Relaxed structures: Al0.6875Ga0.3125N/Al0.3125Ga0.6875N on AlN(10−10)

Each layer is strained to the substrate's lattice, and an alloy is one quasirandom cell.

A superlattice of the two layers (Al32Ga32N64), relaxed in r2SCAN:
128
Lattice="9.94 0 0 0 6.204 0 0 0 22.0021" pbc="T T T"
N 0.693 1.555 0.894
Al 3.695 1.556 0.928
N 5.576 1.558 0.949
Ga 8.695 1.558 0.914
N 0.699 4.65 0.884
Ga 3.698 4.648 0.912
N 5.632 4.646 0.941
Ga 8.694 4.646 0.911
Al 6.162 0.004 1.834
N 8.034 0.001 1.813
Al 1.23 3.104 1.82
Al 6.177 3.098 1.847
Al 1.243 6.203 1.803
N 3.117 0.033 1.855
N 3.104 3.069 1.865
N 8.055 3.101 1.87
N 0.606 3.144 3.602
Al 3.713 3.109 3.638
N 5.591 3.104 3.64
Al 8.663 3.108 3.637
N 0.665 6.164 3.595
Al 3.711 6.196 3.636
N 5.596 6.201 3.639
Ga 8.666 6.197 3.629
Ga 1.227 1.557 4.534
N 3.163 1.552 4.516
Al 6.171 1.553 4.545
N 8.056 1.583 4.53
Al 1.236 4.648 4.539
N 8.038 4.619 4.536
N 3.126 4.651 4.553
Al 6.159 4.651 4.554
N 0.686 4.652 6.346
Ga 3.711 1.548 6.372
N 5.651 1.549 6.359
N 0.672 1.553 6.393
Ga 8.664 1.55 6.364
Al 3.698 4.655 6.356
N 5.583 4.656 6.356
Ga 8.676 4.654 6.355
Al 1.238 3.109 7.277
N 3.117 3.143 7.302
Al 6.158 3.11 7.277
N 8.028 3.109 7.282
Al 1.225 6.198 7.278
N 3.104 6.162 7.302
Al 6.172 6.196 7.274
N 8.049 6.197 7.318
N 0.606 0.03 9.058
N 5.588 0.003 9.068
N 0.666 3.074 9.069
Al 3.71 3.106 9.088
N 5.595 3.101 9.085
Ga 8.667 3.104 9.093
Al 3.712 6.2 9.08
Al 8.662 6.203 9.084
N 3.105 1.547 9.946
Al 1.227 1.54 9.989
Al 6.174 1.543 9.979
N 8.05 1.514 9.986
Ga 1.244 4.665 10.008
N 3.186 4.656 10.015
Al 6.157 4.662 9.991
N 8.042 4.691 9.992
N 0.682 1.51 11.796
Ga 3.707 1.539 11.796
N 5.638 1.511 11.78
Ga 8.682 1.535 11.81
N 0.652 4.693 11.849
Al 3.722 4.663 11.82
N 5.594 4.694 11.792
Ga 8.669 4.667 11.817
N 3.161 3.133 12.732
Ga 6.183 3.103 12.731
N 3.099 6.169 12.738
Al 6.181 6.203 12.739
Al 1.236 0.004 12.771
N 8.046 0.002 12.778
Ga 1.234 3.098 12.763
N 8.111 3.098 12.761
N 5.618 0.002 14.531
N 0.708 0.006 14.588
Ga 3.695 0.002 14.586
Ga 8.709 0.003 14.583
N 0.695 3.096 14.631
Ga 3.694 3.099 14.595
N 5.61 3.102 14.572
Ga 8.706 3.099 14.589
Al 1.24 1.548 15.539
Ga 6.187 1.547 15.531
N 8.107 1.548 15.54
Al 1.227 4.656 15.533
N 3.086 4.656 15.541
Ga 6.198 4.659 15.523
N 8.119 4.656 15.537
N 3.106 1.547 15.582
N 0.681 1.587 17.339
N 0.688 4.618 17.344
Al 3.706 1.558 17.363
N 5.576 1.587 17.372
Ga 8.699 1.558 17.365
Ga 3.706 4.645 17.368
N 5.632 4.62 17.372
Ga 8.698 4.645 17.369
Ga 1.24 0.005 18.306
N 3.162 0.038 18.296
Ga 6.187 0.008 18.307
N 8.116 0.003 18.316
Al 1.24 3.098 18.298
N 3.099 3.062 18.291
Al 6.187 3.096 18.297
N 8.053 3.099 18.309
N 5.612 0.001 20.148
Ga 8.707 0.004 20.146
N 0.707 3.097 20.117
Ga 3.696 3.091 20.134
N 5.621 3.1 20.086
Ga 8.709 3.098 20.12
N 0.697 0.005 20.178
Ga 3.695 0.01 20.155
Al 1.237 1.561 21.083
N 3.104 1.557 21.147
Ga 6.186 1.562 21.102
N 8.11 1.559 21.088
Al 1.225 4.644 21.069
N 3.086 4.647 21.083
Ga 6.197 4.642 21.088
N 8.121 4.645 21.08
